Relaxed structures from a DFT study of interstitial Fe at the perfect 60° dislocation in Si (Fd-3m)

They can include metastable forms and reference structures, such as a clean host or a free molecule. Learned potentials proposed many of the starting structures, and made any amorphous part.

The defect in the dipole's cell (FeSi576, net moment 2 μB), relaxed in r2SCAN:
577
Lattice="18.2425 -18.9558 -1.0481 21.6862 18.9558 0.6063 0 0 15.3992" pbc="T T T"
Si 23.826 -0.402 -0.185
Si 25.966 0.442 -0.199
Si 17.627 -2.761 -0.061
Si 19.821 -16.199 0.011
Si 22.107 -15.402 0.023
Si 22.26 -5.926 0.049
Si 15.477 -3.596 0.007
Si 22.106 -3.56 -0.035
Si 24.314 -2.74 -0.016
Si 15.484 -15.428 0.07
Si 15.639 -13.077 0.137
Si 22.274 -13.034 0.072
Si 24.548 -12.271 0.112
Si 17.844 -12.247 0.089
Si 17.891 -9.888 0.107
Si 24.594 -9.876 0.108
Si 20.102 -9.084 0.082
Si 13.499 -6.829 0.146
Si 20.049 -6.722 0.051
Si 26.842 -6.65 0.121
Si 15.641 -5.948 0.087
Si 29.093 -3.307 0.137
Si 11.297 -3.178 0.143
Si 13.54 -9.147 0.177
Si 26.85 -9.077 0.167
Si 29.094 -5.761 0.184
Si 11.341 -9.878 0.344
Si 31.533 -2.638 0.347
Si 10.89 -0.93 0.331
Si 32.223 -0.329 0.446
Si 9.127 -6.143 0.483
Si 38.786 -0.421 0.509
Si 34.494 0.401 0.526
Si 6.912 -6.786 0.604
Si 9.142 -3.857 0.588
Si 34.953 2.735 0.731
Si 4.986 -2.748 0.756
Si 30.801 3.839 0.902
Si 33.027 6.772 0.882
Si 5.43 -0.412 0.969
Si 7.706 0.309 1.039
Si 1.139 0.414 0.972
Si 30.814 6.125 1.002
Si 8.399 2.618 1.134
Si 28.598 9.864 1.142
Si 29.047 0.913 1.151
Si 28.643 3.162 1.334
Si 10.842 3.288 1.342
Si 10.842 5.741 1.296
Si 26.439 6.82 1.333
Si 13.087 9.057 1.313
Si 26.397 9.137 1.306
Si 24.299 13.07 1.348
Si 17.678 5.909 1.431
Si 24.297 5.936 1.394
Si 13.095 6.631 1.359
Si 19.889 6.708 1.43
Si 19.836 9.072 1.399
Si 15.343 9.86 1.372
Si 22.047 9.879 1.375
Si 22.093 12.239 1.393
Si 15.386 12.255 1.368
Si 17.661 13.02 1.409
Si 24.451 15.421 1.417
Si 15.624 2.723 1.495
Si 22.31 2.747 1.541
Si 17.833 3.544 1.514
Si 24.46 3.583 1.474
Si 17.823 15.39 1.458
Si 20.11 16.191 1.472
Si 13.976 -0.458 1.674
Si 20.54 -0.414 1.725
Si 16.115 0.387 1.662
Si 22.716 0.405 1.731
Si 27.184 -0.295 1.751
Si 18.756 -15.398 1.948
Si 18.756 -3.568 1.88
Si 25.543 -3.499 1.942
Si 14.376 -2.808 1.927
Si 20.94 -2.762 1.868
Si 16.519 -16.236 1.974
Si 18.929 -13.038 2.003
Si 21.168 -12.238 1.997
Si 21.219 -9.87 2.007
Si 16.795 -9.097 2.038
Si 23.457 -9.081 2.023
Si 16.737 -6.743 2.013
Si 23.419 -6.701 1.985
Si 18.922 -5.928 1.968
Si 25.653 -5.885 2.022
Si 12.363 -3.906 2.048
Si 27.784 -2.61 1.998
Si 14.577 -12.26 2.07
Si 14.611 -9.923 2.097
Si 27.974 -9.924 2.11
Si 30.227 -6.623 2.134
Si 12.434 -6.188 2.124
Si 32.517 -5.884 2.243
Si 10.237 -9.163 2.308
Si 32.633 -3.497 2.281
Si 34.98 -2.764 2.346
Si 31.167 0.706 2.273
Si 10.229 -6.863 2.368
Si 35.497 -0.433 2.44
Si 8.122 -2.951 2.547
Si 37.765 0.383 2.456
Si 5.864 -5.966 2.553
Si 5.936 -3.638 2.649
Si 33.957 3.613 2.674
Si 10.845 -0.897 2.776
Si 31.755 2.93 2.768
Si 34.058 5.944 2.776
Si 2.181 -0.397 2.899
Si 4.472 0.405 2.937
Si 8.566 -0.67 2.959
Si 4.95 2.741 2.996
Si 29.72 6.824 2.978
Si 29.699 9.128 3.038
Si 7.298 3.463 3.061
Si 7.42 5.855 3.093
Si 27.551 6.053 3.239
Si 9.709 6.596 3.197
Si 11.962 9.899 3.22
Si 25.308 9.938 3.224
Si 12.151 2.623 3.322
Si 14.287 5.874 3.305
Si 16.522 6.689 3.343
Si 23.192 6.728 3.317
Si 16.482 9.068 3.306
Si 23.136 9.084 3.293
Si 18.72 9.859 3.324
Si 18.77 12.228 3.333
Si 25.342 12.264 3.258
Si 21.01 13.031 3.329
Si 25.561 2.796 3.415
Si 14.398 3.492 3.384
Si 21.177 3.557 3.446
Si 27.646 3.729 3.362
Si 21.008 5.916 3.361
Si 21.181 15.393 3.388
Si 23.426 16.221 3.371
Si 12.69 0.305 3.502
Si 18.995 2.746 3.461
Si 17.223 -0.424 3.629
Si 19.387 0.399 3.621
Si 23.923 -0.392 3.679
Si 26.089 0.485 3.676
Si 22.109 -3.555 3.814
Si 17.635 -2.767 3.795
Si 24.324 -2.74 3.836
Si 19.817 -16.196 3.863
Si 15.464 -15.429 3.907
Si 22.102 -15.395 3.873
Si 22.272 -13.029 3.92
Si 17.841 -12.25 3.937
Si 20.101 -9.084 3.93
Si 20.05 -6.72 3.897
Si 15.64 -5.956 3.942
Si 22.263 -5.922 3.896
Si 15.488 -3.601 3.852
Si 11.219 -2.997 3.857
Si 15.631 -13.075 3.974
Si 24.545 -12.268 3.959
Si 17.889 -9.889 3.955
Si 24.592 -9.875 3.956
Si 26.848 -9.078 4.015
Si 26.837 -6.653 3.969
Si 29.088 -5.767 4.03
Si 29.077 -3.317 3.979
Si 13.544 -9.181 4.055
Si 13.512 -6.871 4.05
Si 11.34 -9.907 4.2
Si 31.5 -2.646 4.19
Si 32.051 -0.308 4.22
Si 9.135 -6.096 4.32
Si 34.39 0.412 4.32
Si 6.923 -6.76 4.447
Si 9.134 -3.797 4.412
Si 38.795 -0.428 4.371
Si 5.011 -2.749 4.622
Si 34.923 2.733 4.567
Si 33.019 6.74 4.74
Si 1.126 0.419 4.82
Si 30.813 3.778 4.779
Si 5.532 -0.424 4.858
Si 30.807 6.078 4.866
Si 7.877 0.288 4.976
Si 8.433 2.624 4.993
Si 28.602 9.886 4.988
Si 10.848 5.745 5.15
Si 26.425 6.864 5.127
Si 26.393 9.173 5.126
Si 10.858 3.295 5.2
Si 24.298 5.944 5.238
Si 13.099 6.633 5.21
Si 13.088 9.057 5.164
Si 15.345 9.855 5.223
Si 22.048 9.879 5.226
Si 15.391 12.246 5.221
Si 22.094 12.241 5.246
Si 24.305 13.064 5.21
Si 15.613 2.723 5.342
Si 28.718 2.994 5.312
Si 24.452 3.589 5.327
Si 17.675 5.906 5.283
Si 19.888 6.706 5.283
Si 19.836 9.071 5.251
Si 17.663 13.014 5.262
Si 17.827 15.38 5.314
Si 24.468 15.419 5.281
Si 20.109 16.186 5.326
Si 22.305 2.754 5.384
Si 17.829 3.539 5.365
Si 13.844 -0.503 5.497
Si 16.011 0.376 5.497
Si 22.715 0.41 5.548
Si 20.552 -0.414 5.556
Si 18.761 -3.571 5.733
Si 20.944 -2.761 5.718
Si 27.241 -0.326 5.666
Si 16.499 -16.227 5.821
Si 18.745 -15.399 5.798
Si 21.166 -12.24 5.848
Si 23.415 -6.706 5.836
Si 18.93 -5.929 5.818
Si 12.291 -3.737 5.81
Si 25.538 -3.51 5.795
Si 14.378 -2.811 5.764
Si 18.926 -13.039 5.853
Si 14.594 -12.276 5.925
Si 21.217 -9.872 5.857
Si 16.8 -9.095 5.888
Si 23.455 -9.086 5.873
Si 16.746 -6.74 5.863
Si 12.386 -6.062 5.939
Si 25.649 -5.894 5.874
Si 27.785 -2.645 5.856
Si 14.629 -9.949 5.956
Si 27.973 -9.921 5.96
Si 30.225 -6.621 5.982
Si 10.24 -9.144 6.146
Si 32.513 -5.883 6.085
Si 32.627 -3.494 6.123
Si 10.22 -6.841 6.206
Si 34.968 -2.766 6.192
Si 35.448 -0.429 6.232
Si 37.739 0.393 6.292
Si 31.373 0.639 6.252
Si 5.881 -5.96 6.408
Si 8.184 -2.951 6.421
Si 29.086 0.889 6.364
Si 5.98 -3.629 6.513
Si 34 3.61 6.548
Si 31.815 2.921 6.648
Si 34.076 5.94 6.633
Si 2.166 -0.394 6.729
Si 4.436 0.416 6.747
Si 4.952 2.747 6.836
Si 29.714 6.839 6.82
Si 8.767 -0.727 6.917
Si 7.299 3.478 6.9
Si 7.419 5.864 6.938
Si 29.704 9.142 6.88
Si 9.708 6.602 7.045
Si 27.575 3.903 7.124
Si 27.502 6.183 7.053
Si 23.142 9.085 7.144
Si 11.962 9.901 7.069
Si 25.326 9.912 7.086
Si 25.36 12.249 7.115
Si 12.153 2.591 7.18
Si 14.394 3.481 7.237
Si 14.284 5.866 7.157
Si 21.017 5.915 7.212
Si 16.518 6.683 7.194
Si 23.201 6.731 7.168
Si 16.48 9.063 7.157
Si 18.717 9.855 7.174
Si 18.767 12.223 7.185
Si 21.005 13.027 7.181
Si 21.174 15.389 7.24
Si 23.413 16.225 7.215
Si 18.999 2.747 7.311
Si 25.566 2.795 7.252
Si 21.183 3.554 7.299
Si 17.222 -0.419 7.445
Si 12.752 0.277 7.425
Si 23.823 -0.401 7.514
Si 19.399 0.399 7.453
Si 25.963 0.443 7.498
Si 17.627 -2.761 7.638
Si 19.824 -16.2 7.708
Si 22.109 -15.402 7.721
Si 20.05 -6.72 7.75
Si 22.261 -5.924 7.748
Si 15.477 -3.596 7.706
Si 22.106 -3.559 7.665
Si 24.314 -2.738 7.684
Si 15.488 -15.42 7.782
Si 15.642 -13.071 7.836
Si 22.275 -13.034 7.77
Si 24.548 -12.272 7.811
Si 17.847 -12.243 7.789
Si 17.892 -9.885 7.806
Si 24.593 -9.878 7.808
Si 20.103 -9.082 7.781
Si 13.499 -6.829 7.845
Si 26.838 -6.656 7.82
Si 15.641 -5.948 7.786
Si 29.087 -3.321 7.839
Si 11.297 -3.178 7.843
Si 13.54 -9.147 7.874
Si 26.848 -9.08 7.866
Si 29.089 -5.771 7.884
Si 11.341 -9.877 8.042
Si 10.891 -0.93 8.03
Si 31.523 -2.67 8.055
Si 9.127 -6.142 8.182
Si 32.206 -0.386 8.166
Si 38.79 -0.419 8.213
Si 34.51 0.375 8.203
Si 6.912 -6.786 8.304
Si 9.142 -3.857 8.287
Si 34.962 2.73 8.441
Si 4.987 -2.748 8.455
Si 30.809 3.821 8.613
Si 33.025 6.773 8.573
Si 5.431 -0.412 8.668
Si 7.707 0.309 8.738
Si 1.142 0.413 8.672
Si 30.817 6.112 8.707
Si 29.004 0.946 8.786
Si 8.399 2.617 8.833
Si 28.598 9.864 8.841
Si 28.636 3.188 9.034
Si 10.842 3.287 9.041
Si 10.841 5.74 8.995
Si 26.44 6.818 9.036
Si 13.086 9.056 9.013
Si 26.398 9.136 9.007
Si 24.299 13.068 9.048
Si 17.678 5.91 9.131
Si 24.298 5.937 9.093
Si 13.094 6.63 9.058
Si 19.889 6.708 9.13
Si 19.836 9.071 9.099
Si 15.343 9.856 9.072
Si 22.047 9.878 9.075
Si 15.387 12.25 9.069
Si 22.093 12.238 9.094
Si 17.66 13.019 9.11
Si 24.453 15.42 9.118
Si 15.624 2.724 9.194
Si 22.314 2.748 9.24
Si 17.833 3.545 9.214
Si 24.464 3.584 9.172
Si 17.821 15.388 9.164
Si 20.108 16.193 9.177
Si 13.976 -0.458 9.374
Si 20.542 -0.412 9.426
Si 27.185 -0.297 9.447
Si 16.115 0.387 9.362
Si 22.719 0.406 9.433
Si 18.77 -15.389 9.645
Si 18.757 -3.566 9.58
Si 25.543 -3.497 9.641
Si 14.376 -2.808 9.626
Si 20.942 -2.76 9.568
Si 16.539 -16.222 9.674
Si 18.936 -13.03 9.702
Si 21.173 -12.234 9.696
Si 21.222 -9.866 9.706
Si 16.799 -9.091 9.737
Si 23.459 -9.079 9.722
Si 16.739 -6.739 9.712
Si 23.42 -6.699 9.685
Si 18.924 -5.925 9.667
Si 25.654 -5.884 9.721
Si 12.363 -3.906 9.747
Si 27.785 -2.612 9.698
Si 14.585 -12.248 9.767
Si 14.614 -9.914 9.796
Si 27.972 -9.927 9.81
Si 30.223 -6.631 9.834
Si 12.434 -6.188 9.823
Si 32.512 -5.896 9.943
Si 10.237 -9.162 10.006
Si 32.629 -3.516 9.984
Si 34.964 -2.767 10.044
Si 31.045 0.651 9.98
Si 10.229 -6.862 10.067
Si 35.513 -0.443 10.14
Si 37.767 0.406 10.149
Si 8.123 -2.952 10.247
Fe 33.363 1.063 10.153
Si 5.864 -5.965 10.252
Si 5.936 -3.638 10.348
Si 33.958 3.642 10.377
Si 10.845 -0.897 10.476
Si 31.752 2.924 10.5
Si 34.062 5.97 10.472
Si 2.184 -0.397 10.598
Si 4.474 0.405 10.637
Si 8.566 -0.67 10.659
Si 4.952 2.741 10.694
Si 29.72 6.823 10.677
Si 29.699 9.127 10.737
Si 7.298 3.463 10.76
Si 7.419 5.853 10.793
Si 27.552 6.049 10.943
Si 9.708 6.594 10.897
Si 11.96 9.894 10.919
Si 25.308 9.936 10.926
Si 12.15 2.623 11.021
Si 14.287 5.874 11.005
Si 16.522 6.688 11.043
Si 23.192 6.727 11.017
Si 16.482 9.068 11.007
Si 23.137 9.082 10.993
Si 18.72 9.857 11.023
Si 18.769 12.226 11.032
Si 25.343 12.262 10.959
Si 21.009 13.03 11.029
Si 25.562 2.798 11.116
Si 14.397 3.492 11.083
Si 21.178 3.558 11.145
Si 27.649 3.725 11.075
Si 21.009 5.916 11.061
Si 21.183 15.391 11.088
Si 23.427 16.221 11.071
Si 12.69 0.304 11.202
Si 18.996 2.747 11.16
Si 17.223 -0.424 11.329
Si 19.387 0.4 11.321
Si 23.932 -0.389 11.38
Si 26.101 0.49 11.379
Si 22.111 -3.552 11.514
Si 17.635 -2.766 11.495
Si 24.326 -2.738 11.537
Si 19.823 -16.196 11.561
Si 15.499 -15.392 11.6
Si 22.105 -15.395 11.572
Si 22.273 -13.029 11.62
Si 17.855 -12.234 11.636
Si 20.107 -9.077 11.63
Si 20.053 -6.714 11.597
Si 15.64 -5.955 11.642
Si 22.266 -5.919 11.596
Si 15.488 -3.6 11.552
Si 11.219 -2.998 11.557
Si 15.647 -13.048 11.674
Si 24.545 -12.268 11.658
Si 17.896 -9.878 11.655
Si 24.592 -9.876 11.656
Si 26.846 -9.08 11.714
Si 26.835 -6.657 11.669
Si 29.083 -5.773 11.729
Si 29.076 -3.326 11.676
Si 13.544 -9.179 11.756
Si 13.512 -6.869 11.751
Si 11.338 -9.902 11.899
Si 31.487 -2.645 11.874
Si 32.015 -0.315 11.871
Si 9.136 -6.097 12.02
Si 6.922 -6.758 12.145
Si 9.134 -3.798 12.112
Si 38.794 -0.425 12.058
Si 34.467 0.444 12.059
Si 5.012 -2.749 12.321
Si 34.971 2.774 12.271
Si 33.017 6.745 12.44
Si 1.126 0.42 12.516
Si 30.808 3.777 12.495
Si 5.532 -0.424 12.559
Si 30.806 6.078 12.563
Si 7.877 0.288 12.676
Si 8.432 2.623 12.694
Si 28.601 9.888 12.685
Si 10.847 5.745 12.85
Si 26.426 6.859 12.831
Si 26.394 9.17 12.827
Si 10.857 3.295 12.9
Si 24.298 5.943 12.938
Si 13.098 6.632 12.91
Si 13.088 9.056 12.864
Si 15.344 9.854 12.925
Si 22.048 9.878 12.926
Si 15.389 12.245 12.923
Si 22.095 12.239 12.945
Si 24.305 13.065 12.909
Si 15.613 2.724 13.042
Si 28.72 2.977 13.027
Si 24.451 3.588 13.028
Si 17.675 5.906 12.983
Si 19.888 6.705 12.983
Si 19.836 9.071 12.95
Si 17.661 13.013 12.96
Si 17.824 15.38 13.003
Si 24.468 15.419 12.98
Si 20.106 16.189 13.02
Si 22.304 2.753 13.083
Si 17.829 3.539 13.064
Si 13.844 -0.503 13.197
Si 16.011 0.376 13.197
Si 22.718 0.41 13.247
Si 20.554 -0.414 13.255
Si 18.762 -3.57 13.433
Si 20.944 -2.761 13.418
Si 27.257 -0.32 13.374
Si 16.507 -16.224 13.513
Si 18.752 -15.399 13.495
Si 21.168 -12.239 13.549
Si 23.416 -6.705 13.536
Si 18.931 -5.928 13.518
Si 12.29 -3.737 13.51
Si 25.541 -3.509 13.495
Si 14.378 -2.811 13.464
Si 18.928 -13.038 13.553
Si 14.598 -12.269 13.626
Si 21.218 -9.871 13.557
Si 16.803 -9.091 13.588
Si 23.456 -9.085 13.573
Si 16.747 -6.738 13.563
Si 12.386 -6.062 13.64
Si 25.651 -5.892 13.574
Si 27.788 -2.642 13.554
Si 14.63 -9.944 13.658
Si 27.973 -9.92 13.66
Si 30.224 -6.619 13.681
Si 10.24 -9.144 13.847
Si 32.511 -5.874 13.785
Si 32.622 -3.483 13.812
Si 10.22 -6.842 13.907
Si 34.967 -2.769 13.88
Si 31.387 0.65 13.911
Si 35.458 -0.436 13.972
Si 37.744 0.394 13.98
Si 5.881 -5.96 14.108
Si 8.184 -2.951 14.121
Si 29.105 0.877 14.106
Si 5.98 -3.629 14.213
Si 34.007 3.63 14.238
Si 31.826 2.927 14.348
Si 34.077 5.955 14.333
Si 2.163 -0.393 14.427
Si 4.434 0.416 14.447
Si 4.951 2.747 14.537
Si 29.711 6.844 14.516
Si 8.767 -0.727 14.617
Si 7.299 3.478 14.601
Si 7.419 5.865 14.638
Si 29.702 9.145 14.577
Si 9.708 6.602 14.745
Si 27.574 3.889 14.832
Si 27.504 6.172 14.756
Si 23.142 9.085 14.844
Si 11.962 9.902 14.769
Si 25.326 9.913 14.785
Si 25.36 12.25 14.814
Si 12.152 2.591 14.88
Si 14.394 3.481 14.937
Si 14.283 5.866 14.857
Si 21.016 5.915 14.912
Si 16.518 6.684 14.895
Si 23.2 6.731 14.868
Si 16.48 9.063 14.858
Si 18.717 9.856 14.874
Si 18.767 12.224 14.883
Si 21.005 13.028 14.878
Si 21.174 15.389 14.933
Si 23.412 16.226 14.912
Si 18.998 2.746 15.01
Si 25.561 2.792 14.954
Si 21.182 3.554 14.999
Si 17.222 -0.419 15.144
Si 12.752 0.278 15.125
Si 19.399 0.399 15.151
